Relaxed surfaces of Y4Pd12P (Im-3m)

Miller indices refer to the conventional cell with roughly a = 8.4 Å. A slab's termination, or an adsorbate's site, needn't be the most stable one. Unless it was free, the lattice is the bulk crystal's, which may come from another functional.

A (111) slab (3 P, 36 Pd and 12 Y atoms), relaxed in RPBE with the first 33 atoms held:
51
Lattice="12.0175 0 0 6.0087 10.4074 0 0 0 21.5482" pbc="T T F"
Pd 12.017 5.019 6.418
Pd 10.355 7.898 6.418
Pd 13.68 7.898 6.418
Y 0 0 6.484
Y 6.009 0.09 6.559
Pd 4.521 2.61 6.644
Pd 7.496 2.61 6.644
Pd 10.526 2.608 6.595
Pd 13.509 2.608 6.595
Y 3.082 5.159 6.559
Pd 6.009 5.186 6.644
Y 8.935 5.159 6.559
Pd 7.521 7.812 6.595
Pd 16.514 7.812 6.595
Pd 9.013 10.395 6.595
Pd 15.022 10.395 6.595
P 12.017 6.938 7.673
Pd 1.644 0.949 8.853
Pd 10.374 0.949 8.853
Pd 6.009 8.509 8.853
Pd 4.507 0.867 8.969
Pd 7.511 0.867 8.969
Pd 3.004 3.469 8.969
Y 6.009 3.469 8.969
Pd 9.013 3.469 8.969
Y 12.017 3.469 8.969
Pd 4.507 6.071 8.969
Pd 7.511 6.071 8.969
Y 9.013 8.673 8.969
Y 15.022 8.673 8.969
Pd 10.374 5.989 9.084
Pd 13.661 5.989 9.084
Pd 12.017 8.836 9.084
P 0 0 10.255
Pd 6.009 1.41 11.292
Pd 4.225 4.499 11.292
Pd 7.792 4.499 11.292
Y 3.043 1.757 11.378
Y 8.975 1.757 11.378
Pd 10.59 4.329 11.365
Pd 13.445 4.329 11.365
Y 6.009 6.894 11.378
Pd 9.044 7.007 11.365
Pd 14.99 7.007 11.365
Pd 10.472 9.479 11.365
Pd 13.563 9.479 11.365
Pd 12.017 1.9 11.544
Y 12.017 6.938 11.463
Pd 7.654 9.457 11.544
Pd 16.381 9.457 11.544
P 6.009 3.469 12.267

A (111) slab with C added as an adsorbate (1 C, 3 P, 36 Pd and 12 Y atoms), relaxed in RPBE with the first 18 atoms held:
52
Lattice="12.0175 0 0 6.0087 10.4074 0 0 0 21.5482" pbc="T T F"
P 6.009 3.469 6.789
Pd 12.017 1.883 7.526
Pd 7.64 9.466 7.526
Pd 16.395 9.466 7.526
Y 12.017 6.938 7.587
Y 3.044 1.758 7.668
Y 8.973 1.758 7.668
Pd 10.592 4.325 7.682
Pd 13.443 4.325 7.682
Y 6.009 6.892 7.668
Pd 9.042 7.011 7.682
Pd 14.993 7.011 7.682
Pd 10.467 9.479 7.682
Pd 13.568 9.479 7.682
Pd 6.009 1.408 7.757
Pd 4.224 4.5 7.757
Pd 7.794 4.5 7.757
P 0 0 8.853
Y 6.009 3.469 9.961
Pd 10.462 6.04 9.972
Pd 13.573 6.04 9.972
Pd 12.017 8.734 9.972
Pd 4.515 0.861 10.099
Pd 7.502 0.861 10.099
Pd 3.003 3.48 10.099
Pd 9.014 3.48 10.099
Y 12.017 3.471 10.094
Pd 4.497 6.067 10.099
Pd 7.521 6.067 10.099
Y 9.015 8.672 10.094
Y 15.02 8.672 10.094
Pd 1.627 0.939 10.213
Pd 10.39 0.939 10.213
Pd 6.009 8.528 10.213
P 12.017 6.938 11.531
Pd 4.408 2.545 12.401
Pd 7.609 2.545 12.401
Pd 6.009 5.317 12.401
Pd 10.539 2.606 12.479
Pd 13.496 2.606 12.479
Y 9.065 5.234 12.467
Y 14.97 5.234 12.467
Pd 7.526 7.824 12.479
Pd 16.509 7.824 12.479
Y 12.017 10.348 12.467
Pd 9.005 10.385 12.479
Pd 15.03 10.385 12.479
Y 0 0 12.604
Pd 12.017 4.987 12.753
Pd 10.328 7.914 12.753
Pd 13.707 7.914 12.753
C 6.009 3.469 12.959

A (111) slab with C added as an adsorbate (1 C, 3 P, 36 Pd and 12 Y atoms), relaxed in RPBE with the first 33 atoms held:
52
Lattice="12.0175 0 0 6.0087 10.4074 0 0 0 21.5482" pbc="T T F"
Pd 12.017 5.019 6.418
Pd 10.355 7.898 6.418
Pd 13.68 7.898 6.418
Y 0 0 6.484
Y 6.009 0.09 6.559
Pd 4.521 2.61 6.644
Pd 7.496 2.61 6.644
Pd 10.526 2.608 6.595
Pd 13.509 2.608 6.595
Y 3.082 5.159 6.559
Pd 6.009 5.186 6.644
Y 8.935 5.159 6.559
Pd 7.521 7.812 6.595
Pd 16.514 7.812 6.595
Pd 9.013 10.395 6.595
Pd 15.022 10.395 6.595
P 12.017 6.938 7.673
Pd 1.644 0.949 8.853
Pd 10.374 0.949 8.853
Pd 6.009 8.509 8.853
Pd 4.507 0.867 8.969
Pd 7.511 0.867 8.969
Pd 3.004 3.469 8.969
Y 6.009 3.469 8.969
Pd 9.013 3.469 8.969
Y 12.017 3.469 8.969
Pd 4.507 6.071 8.969
Pd 7.511 6.071 8.969
Y 9.013 8.673 8.969
Y 15.022 8.673 8.969
Pd 10.374 5.989 9.084
Pd 13.661 5.989 9.084
Pd 12.017 8.836 9.084
P 0.021 0.012 10.253
Pd 5.864 1.659 11.324
Pd 4.369 4.249 11.324
Pd 8.004 4.621 11.274
Y 2.926 1.689 11.38
Y 8.945 1.917 11.396
Pd 13.521 4.292 11.355
Pd 10.727 4.394 11.398
Pd 15.149 6.674 11.383
Y 6.133 6.788 11.396
Pd 9.169 7.092 11.398
Pd 10.478 9.564 11.355
Pd 13.354 9.783 11.383
Y 12.1 6.986 11.472
Pd 11.964 1.89 11.584
Pd 7.619 9.416 11.584
Pd 16.302 9.412 11.583
C 14.567 8.41 11.921
P 6.306 3.641 12.411

A (111) slab (3 P, 36 Pd and 12 Y atoms), relaxed in RPBE with the first 18 atoms held:
51
Lattice="12.0175 0 0 6.0087 10.4074 0 0 0 21.5482" pbc="T T F"
P 6.009 3.469 6.789
Pd 12.017 1.883 7.526
Pd 7.64 9.466 7.526
Pd 16.395 9.466 7.526
Y 12.017 6.938 7.587
Y 3.044 1.758 7.668
Y 8.973 1.758 7.668
Pd 10.592 4.325 7.682
Pd 13.443 4.325 7.682
Y 6.009 6.892 7.668
Pd 9.042 7.011 7.682
Pd 14.993 7.011 7.682
Pd 10.467 9.479 7.682
Pd 13.568 9.479 7.682
Pd 6.009 1.408 7.757
Pd 4.224 4.5 7.757
Pd 7.794 4.5 7.757
P 0 0 8.853
Y 6.009 3.469 9.997
Pd 10.465 6.042 9.998
Pd 13.569 6.042 9.998
Pd 12.017 8.73 9.998
Pd 4.504 0.851 10.082
Pd 7.513 0.851 10.082
Pd 2.989 3.476 10.082
Pd 9.029 3.476 10.082
Y 12.017 3.472 10.101
Pd 4.493 6.081 10.082
Pd 7.524 6.081 10.082
Y 9.016 8.671 10.101
Y 15.019 8.671 10.101
Pd 1.629 0.941 10.196
Pd 10.388 0.941 10.196
Pd 6.009 8.526 10.196
P 12.017 6.938 11.551
Pd 4.536 2.619 12.37
Pd 7.482 2.619 12.37
Pd 6.009 5.17 12.37
Pd 3.001 0.007 12.459
Pd 9.016 0.007 12.459
Y 6.009 0.093 12.485
Pd 1.507 2.596 12.459
Pd 10.511 2.596 12.459
Y 3.085 5.157 12.485
Y 8.933 5.157 12.485
Pd 4.514 7.805 12.459
Pd 7.504 7.805 12.459
Y 0 0 12.577
Pd 12.017 4.969 12.703
Pd 10.312 7.923 12.703
Pd 13.723 7.923 12.703

A (111) slab (5 P, 60 Pd and 20 Y atoms), relaxed in r2SCAN with the first 34 atoms held:
85
Lattice="11.8184 0 0 5.9092 10.235 0 0 0 26.2773" pbc="T T F"
P 0 0 11.39
Pd 5.909 1.534 12.475
Pd 4.283 4.35 12.475
Pd 7.535 4.35 12.475
Y 2.955 1.706 12.596
Y 8.864 1.706 12.596
Pd 10.341 4.265 12.596
Pd 13.296 4.265 12.596
Y 5.909 6.823 12.596
Pd 8.864 6.823 12.596
Y 11.818 6.823 12.596
Pd 14.773 6.823 12.596
Pd 10.341 9.382 12.596
Pd 13.296 9.382 12.596
Pd 11.818 1.878 12.718
Pd 7.535 9.296 12.718
Pd 16.102 9.296 12.718
P 5.909 3.412 13.802
Pd 11.818 4.946 14.887
Pd 10.192 7.762 14.887
Pd 13.444 7.762 14.887
Y 0 0 15.009
Pd 2.955 0 15.009
Y 5.909 0 15.009
Pd 8.864 0 15.009
Pd 1.477 2.559 15.009
Pd 10.341 2.559 15.009
Y 2.955 5.118 15.009
Y 8.864 5.118 15.009
Pd 4.432 7.676 15.009
Pd 7.386 7.676 15.009
Pd 4.283 2.473 15.13
Pd 7.535 2.473 15.13
Pd 5.909 5.289 15.13
Pd 11.818 4.883 7.599
Pd 10.138 7.793 7.599
Pd 13.498 7.793 7.599
Y 0 0 7.724
Y 5.909 0.073 7.793
Y 3.018 5.081 7.793
Y 8.8 5.081 7.793
Pd 2.956 0.008 7.871
Pd 8.863 0.008 7.871
Pd 1.485 2.555 7.871
Pd 4.418 2.551 7.917
Pd 7.401 2.551 7.917
Pd 10.334 2.555 7.871
Pd 5.909 5.134 7.917
Pd 4.439 7.671 7.871
Pd 7.38 7.671 7.871
P 11.818 6.823 8.744
Pd 1.609 0.929 10.091
Pd 10.209 0.929 10.091
Y 5.909 3.412 10.117
Y 11.818 3.431 10.124
Pd 5.909 8.377 10.091
Y 8.88 8.52 10.124
Y 14.757 8.52 10.124
Pd 4.442 0.83 10.193
Pd 7.376 0.83 10.193
Pd 2.94 3.432 10.193
Pd 8.878 3.432 10.193
Pd 4.407 5.973 10.193
Pd 7.411 5.973 10.193
Pd 10.266 5.927 10.283
Pd 13.371 5.927 10.283
Pd 11.818 8.616 10.283
P 11.818 6.823 16.284
Pd 4.51 0.841 17.338
Pd 7.309 0.841 17.338
Pd 1.778 1.027 17.273
Pd 10.04 1.027 17.273
Pd 2.983 3.485 17.338
Pd 8.835 3.485 17.338
Pd 4.383 5.909 17.338
Pd 7.436 5.909 17.338
Pd 5.909 8.182 17.273
Y 11.818 3.362 17.421
Y 8.821 8.554 17.421
Y 14.816 8.554 17.421
Y 5.909 3.412 17.496
Pd 10.184 5.88 17.52
Pd 13.452 5.88 17.52
Pd 11.818 8.71 17.52
P 0 0 18.219

A (110) slab (2 P, 24 Pd and 8 Y atoms), relaxed in r2SCAN with the first 17 atoms held:
34
Lattice="7.2373 0 0 -2.4124 6.8233 0 0 0 25.6411" pbc="T T F"
Pd 3.74 2.473 10.456
Pd 1.085 4.35 10.456
Pd 6.031 0.853 10.605
Pd -1.206 5.97 10.605
Y 3.619 0 12.082
Pd 1.085 1.534 12.082
Y -1.206 3.412 12.082
P 2.412 3.412 12.082
Pd 3.74 5.289 12.082
Pd 6.031 0.853 13.559
Pd -1.206 5.97 13.559
Pd 3.74 2.473 13.708
Pd 1.085 4.35 13.708
Pd 3.619 0 15.036
Y 1.206 1.706 15.036
Pd -1.206 3.412 15.036
Y 3.619 5.118 15.036
Pd 3.617 2.56 7.815
Pd 1.208 4.264 7.815
Pd 5.948 0.912 7.889
Pd -1.123 5.912 7.889
Y 1.18 1.669 9.011
Y 3.645 5.154 9.011
Pd 3.619 0 9.171
Pd -1.206 3.412 9.171
Pd 5.987 0.884 16.473
Pd 3.65 2.537 16.534
Pd 1.175 4.286 16.534
Pd -1.162 5.939 16.473
Y 3.619 0 17.82
Y -1.206 3.412 17.82
Pd 1.299 1.836 17.852
Pd 3.526 4.987 17.852
P 0 0 18.375

A (211) slab (3 P, 36 Pd and 12 Y atoms), relaxed in r2SCAN:
51
Lattice="7.2373 0 0 0 11.8184 0 0 0 25.535" pbc="T T F"
Y 3.697 2.961 7.939
Pd 4.01 5.817 8.108
P 4.216 0.031 8.49
Pd 6.176 4.25 8.646
Pd 6.094 1.475 8.663
Pd 6.16 7.49 8.671
Pd 6.052 10.377 8.685
Y 1.295 5.949 9.222
Y 1.247 11.797 9.334
Pd 1.261 2.928 9.394
Pd 1.2 8.911 9.464
Pd 3.61 7.457 10.246
Pd 3.575 10.319 10.223
Pd 3.591 1.484 10.315
Pd 3.615 4.371 10.313
Pd 5.945 5.901 10.869
Y 6.045 2.894 11.118
Y 6.026 8.925 11.089
Pd 6.095 0.003 11.168
Pd 1.31 4.334 11.821
Pd 1.323 7.517 11.814
Pd 1.23 1.446 11.908
Pd 1.223 10.383 11.908
Pd 3.619 2.942 12.768
P 0 5.934 12.768
Y 3.619 5.97 12.768
Pd 3.619 8.896 12.768
Y 3.619 11.767 12.768
Pd 6.007 1.446 13.627
Pd 6.014 10.383 13.627
Pd 5.927 4.334 13.715
Pd 5.914 7.517 13.721
Pd 1.143 0.003 14.367
Y 1.192 2.894 14.417
Y 1.212 8.925 14.446
Pd 1.292 5.901 14.666
Pd 3.646 1.484 15.22
Pd 3.622 4.371 15.222
Pd 3.627 7.457 15.289
Pd 3.662 10.319 15.312
Pd 5.976 2.928 16.141
Pd 6.038 8.911 16.071
Y 5.99 11.797 16.201
Y 5.942 5.949 16.313
Pd 1.143 1.475 16.872
Pd 1.062 4.25 16.889
Pd 1.077 7.49 16.864
Pd 1.185 10.377 16.85
P 3.021 0.031 17.045
Pd 3.227 5.817 17.427
Y 3.54 2.961 17.596

A (100) slab (3 P, 36 Pd and 12 Y atoms), relaxed in r2SCAN with the first 17 atoms held:
51
Lattice="8.3569 0 0 0 8.3569 0 0 0 25.9564" pbc="T T F"
Pd 2.089 0 11.828
Pd 6.268 0 11.828
Pd 4.178 1.879 11.828
Pd 0 2.089 11.828
Pd 1.879 4.178 11.828
P 4.178 4.178 11.828
Pd 6.478 4.178 11.828
Pd 0 6.268 11.828
Pd 4.178 6.478 11.828
Pd 0 0 13.707
Pd 4.178 0 13.918
Y 2.089 2.089 13.918
Y 6.268 2.089 13.918
Pd 0 4.178 13.918
Y 2.089 6.268 13.918
Y 6.268 6.268 13.918
Pd 4.178 4.178 14.128
Pd 2.303 0 7.625
Pd 6.054 0 7.625
Pd 0 2.303 7.625
Pd 0 6.054 7.625
P 0 0 7.695
Pd 4.178 2.093 7.785
Pd 2.093 4.178 7.785
Pd 6.264 4.178 7.785
Pd 4.178 6.264 7.785
Y 2.077 2.077 9.635
Y 6.279 2.077 9.635
Pd 4.178 4.178 9.578
Y 2.077 6.279 9.635
Y 6.279 6.279 9.635
Pd 4.178 0 9.736
Pd 0 4.178 9.736
Pd 0 0 9.999
P 0 0 15.956
Pd 2.28 0 16.044
Pd 6.077 0 16.044
Pd 4.178 2.093 16.038
Pd 0 2.28 16.044
Pd 2.093 4.178 16.038
Pd 6.264 4.178 16.038
Pd 0 6.077 16.044
Pd 4.178 6.264 16.038
Pd 4.178 4.178 17.883
Pd 4.178 0 17.994
Pd 0 4.178 17.994
Pd 0 0 18.205
Y 2.131 2.131 18.157
Y 6.226 2.131 18.157
Y 2.131 6.226 18.157
Y 6.226 6.226 18.157
